Relaxed surfaces of MnAs2O4 (P42/mbc)

Miller indices refer to the conventional cell with roughly a = 8.6 Å, c = 5.8 Å. A slab's termination, or an adsorbate's site, needn't be the most stable one. Unless it was free, the lattice is the bulk crystal's, which may come from another functional.

A (201) slab (32 As, 16 Mn and 64 O atoms), relaxed in r2SCAN+U:
112
Lattice="8.6324 0 0 0 14.3075 0 0 0 28.8628" pbc="T T F"
As 4.031 6.648 7.283
As 0.285 13.802 7.283
O 1.688 0.525 7.751
O 2.628 7.678 7.751
O 5.625 1.753 8.143
O 3.724 5.151 8.15
O 7.324 8.907 8.143
O 0.592 12.305 8.15
O 7.697 0.066 8.546
Mn 4.342 3.216 8.464
O 5.252 7.219 8.546
Mn 8.606 10.369 8.464
As 7.258 1.855 8.62
As 5.69 9.008 8.62
As 2.588 0.556 9.324
As 1.729 7.71 9.324
O 2.679 2.451 9.601
O 1.637 9.605 9.601
O 5.523 3.92 10.035
O 7.426 11.073 10.035
Mn 4.327 5.631 10.152
Mn 8.622 12.785 10.152
O 1.294 0.115 10.344
O 3.022 7.269 10.344
O 7.129 1.857 10.518
O 5.82 9.011 10.518
As 1.543 3.566 10.607
As 2.773 10.72 10.607
As 5.926 2.929 11.399
As 7.022 10.083 11.399
O 2.826 4.602 11.455
O 1.49 11.756 11.455
Mn 0.023 0.784 11.83
Mn 4.294 7.937 11.83
O 1.219 2.509 11.921
O 5.391 6.138 11.86
O 3.097 9.663 11.921
O 7.558 13.291 11.86
As 7.081 5.958 12.152
As 5.868 13.111 12.152
O 7.11 4.105 12.259
O 5.838 11.259 12.259
As 2.744 5.061 13.285
O 2.858 6.914 13.28
As 1.572 12.214 13.285
O 1.458 14.068 13.28
O 7.405 1.388 13.424
O 5.544 8.541 13.424
O 1.033 4.934 13.485
O 3.283 12.087 13.485
Mn 0.012 3.086 13.566
Mn 4.304 10.239 13.566
O 7.07 6.357 13.979
O 5.879 13.511 13.979
As 2.733 0.881 14.055
As 1.583 8.035 14.055
As 7.049 0.406 14.801
As 5.9 7.56 14.801
O 1.562 2.084 14.877
O 2.754 9.238 14.877
Mn 8.62 5.355 15.289
Mn 4.329 12.509 15.289
O 7.599 3.507 15.371
O 1.227 7.053 15.432
O 5.35 10.661 15.371
O 3.089 14.207 15.432
O 5.774 1.527 15.576
As 5.888 3.38 15.571
O 7.175 8.681 15.576
As 7.061 10.534 15.571
O 1.522 4.336 16.597
O 2.794 11.49 16.597
As 1.551 2.483 16.704
As 2.765 9.637 16.704
O 7.413 5.932 16.934
O 5.535 13.086 16.934
Mn 4.338 0.503 17.027
O 3.241 2.303 16.996
Mn 8.61 7.657 17.027
O 1.075 9.457 16.996
O 5.806 3.838 17.401
O 7.143 10.992 17.401
As 2.706 5.512 17.457
As 1.61 12.666 17.457
As 7.089 4.875 18.249
As 5.86 12.029 18.249
O 1.503 6.584 18.339
O 2.813 13.738 18.339
O 5.609 1.172 18.513
O 7.339 8.326 18.513
Mn 4.305 2.81 18.704
Mn 0.011 9.964 18.704
O 3.109 4.522 18.821
O 1.207 11.675 18.821
O 5.953 5.99 19.255
O 6.995 13.144 19.255
As 6.904 0.731 19.532
As 6.045 7.885 19.532
As 1.376 6.587 20.237
As 2.94 13.741 20.237
O 3.38 1.222 20.31
O 0.936 8.376 20.31
Mn 4.29 5.225 20.392
Mn 0.026 12.379 20.392
O 4.908 3.29 20.706
O 3.01 6.69 20.713
O 8.041 10.444 20.706
O 1.306 13.843 20.713
O 6.004 0.762 21.104
O 6.945 7.916 21.104
As 4.601 1.793 21.573
As 8.347 8.946 21.573

A (110) slab (16 As, 8 Mn and 32 O atoms), relaxed in r2SCAN+U with the first 16 atoms held:
56
Lattice="5.705 0 0 0 12.2081 0 0 0 28.0717" pbc="T T F"
As 2.852 6.2 11.802
As 0 12.112 11.802
O 0 2.865 12.533
O 2.852 3.239 12.533
O 1.426 9.156 13.244
O 4.279 9.156 13.244
As 2.852 2.234 13.94
As 0 3.87 13.94
As 0 8.338 14.132
As 2.852 9.974 14.132
O 1.426 3.052 14.828
O 4.279 3.052 14.828
O 2.852 8.969 15.538
O 0 9.343 15.538
As 0 0.096 16.27
As 2.852 6.008 16.27
O 1.426 3.052 7.17
O 4.279 3.052 7.17
As 0 2.285 7.983
As 2.852 3.819 7.983
O 2.852 2.843 9.468
O 0 3.261 9.468
As 0 6.121 10.032
As 2.852 12.192 10.032
O 0 7.69 10.794
O 2.853 10.622 10.794
Mn 1.426 3.052 10.935
Mn 4.279 3.052 10.935
O 2.852 7.654 10.852
O 0 10.658 10.852
O 1.443 0.743 10.992
O 4.262 0.743 10.992
O 1.409 5.361 10.992
O 4.296 5.361 10.992
Mn 1.426 9.156 11.069
Mn 4.279 9.156 11.069
Mn 1.426 3.052 17.003
Mn 4.279 3.052 17.003
O 1.409 6.847 17.079
O 4.296 6.847 17.08
Mn 1.426 9.156 17.137
Mn 4.279 9.156 17.137
O 1.443 11.465 17.079
O 4.262 11.465 17.08
O 0 1.55 17.22
O 2.852 4.554 17.22
O 2.853 1.586 17.277
O 0 4.518 17.277
As 2.852 0.017 18.039
As 0 6.088 18.039
O 0 8.947 18.604
O 2.852 9.365 18.604
As 2.852 8.389 20.089
As 0 9.923 20.089
O 1.426 9.156 20.902
O 4.279 9.156 20.902

A (110) slab (24 As, 12 Mn and 48 O atoms), relaxed in r2SCAN+U with the first 20 atoms held:
84
Lattice="5.705 0 0 0 12.2081 0 0 0 34.1758" pbc="T T F"
O 2.852 8.969 15.538
O 0 9.343 15.538
As 0 0.096 16.27
As 2.852 6.008 16.27
O 2.852 1.502 16.901
O 0 4.602 16.901
Mn 1.426 3.052 17.088
Mn 4.279 3.052 17.088
O 1.426 6.896 17.088
O 4.279 6.896 17.088
Mn 1.426 9.156 17.088
Mn 4.279 9.156 17.088
O 1.426 11.416 17.088
O 4.279 11.416 17.088
O 0 1.502 17.275
O 2.852 4.602 17.275
As 2.852 0.096 17.906
As 0 6.008 17.906
O 0 8.969 18.637
O 2.852 9.343 18.637
O 1.426 3.052 7.169
O 4.279 3.052 7.169
As 0 2.293 7.99
As 2.852 3.811 7.99
O 2.852 2.82 9.467
O 0 3.284 9.467
As 0 6.129 10.011
As 2.852 12.183 10.011
O 0 7.684 10.814
O 2.852 7.666 10.793
O 0 10.646 10.793
O 2.853 10.628 10.814
Mn 1.426 3.052 10.938
Mn 4.279 3.052 10.938
O 1.438 0.738 10.955
O 4.268 0.738 10.955
O 1.415 5.366 10.955
O 4.29 5.366 10.955
Mn 1.426 9.156 11.048
Mn 4.279 9.156 11.047
As 2.852 6.216 11.754
As 0 12.096 11.754
O 0 2.833 12.53
O 2.852 3.271 12.53
O 1.426 9.156 13.249
O 4.279 9.156 13.249
As 2.852 2.252 13.918
As 0 3.852 13.918
As 0 8.335 14.142
As 2.852 9.977 14.142
O 1.426 3.052 14.831
O 4.279 3.052 14.831
O 1.426 3.052 19.344
O 4.279 3.052 19.344
As 2.852 8.335 20.033
As 0 9.977 20.033
As 0 2.252 20.258
As 2.852 3.852 20.258
O 1.426 9.156 20.927
O 4.279 9.156 20.927
O 2.852 2.833 21.646
O 0 3.271 21.646
As 0 6.216 22.422
As 2.852 12.096 22.422
Mn 1.426 9.156 23.128
Mn 4.279 9.156 23.128
O 1.415 0.738 23.221
O 4.29 0.738 23.221
Mn 1.426 3.052 23.237
Mn 4.279 3.052 23.237
O 1.438 5.366 23.221
O 4.268 5.366 23.221
O 0 7.666 23.383
O 2.853 7.684 23.361
O 0 10.628 23.361
O 2.852 10.646 23.383
As 2.852 6.129 24.164
As 0 12.183 24.164
O 0 2.82 24.709
O 2.852 3.284 24.709
As 2.852 2.293 26.186
As 0 3.811 26.186
O 1.426 3.052 27.006
O 4.279 3.052 27.006

A (100) slab (16 As, 8 Mn and 32 O atoms), relaxed in r2SCAN+U:
56
Lattice="5.705 0 0 0 8.6324 0 0 0 32.6647" pbc="T T F"
O 4.255 6.284 6.657
As 0.05 5.286 6.751
O 1.374 6.536 6.838
As 2.902 6.802 7.75
O 0.003 4.833 8.463
O 2.857 5.365 8.766
Mn 1.417 4.493 9.866
Mn 4.293 4.48 9.861
O 0.003 3.23 10.827
O 2.854 3.303 10.851
As 2.853 1.646 11.316
O 1.41 6.022 11.475
O 4.3 6.021 11.473
As 0.002 7.244 11.521
O 1.438 1.693 12.543
O 4.27 1.692 12.541
As 0.002 2.899 12.507
As 2.856 6.066 12.665
O 2.855 7.758 12.972
O 0.002 7.542 13.216
Mn 1.432 0.14 14.173
Mn 4.278 0.141 14.172
O 0.002 1.355 15.141
O 2.855 1.1 15.4
As 2.855 2.805 15.686
As 0.002 5.963 15.82
O 1.429 7.169 15.774
O 4.28 7.169 15.774
As 0.002 1.647 16.844
O 1.429 2.853 16.891
O 4.28 2.853 16.891
As 2.855 7.122 16.979
O 2.855 5.416 17.264
O 0.002 5.671 17.523
Mn 1.432 4.457 18.492
Mn 4.278 4.457 18.492
O 0.002 3.226 19.449
O 2.855 3.442 19.692
As 2.856 1.75 20
O 1.438 6.009 20.122
O 4.27 6.009 20.123
As 0.002 7.215 20.157
As 0.002 2.928 21.144
O 1.41 1.706 21.19
O 4.3 1.705 21.192
As 2.853 5.962 21.348
O 0.003 7.547 21.838
O 2.854 7.619 21.814
Mn 1.417 0.177 22.799
Mn 4.293 0.164 22.803
O 2.857 1.049 23.898
O 0.003 0.517 24.202
As 2.902 2.486 24.914
O 1.374 2.22 25.827
As 0.05 0.97 25.913
O 4.255 1.968 26.008
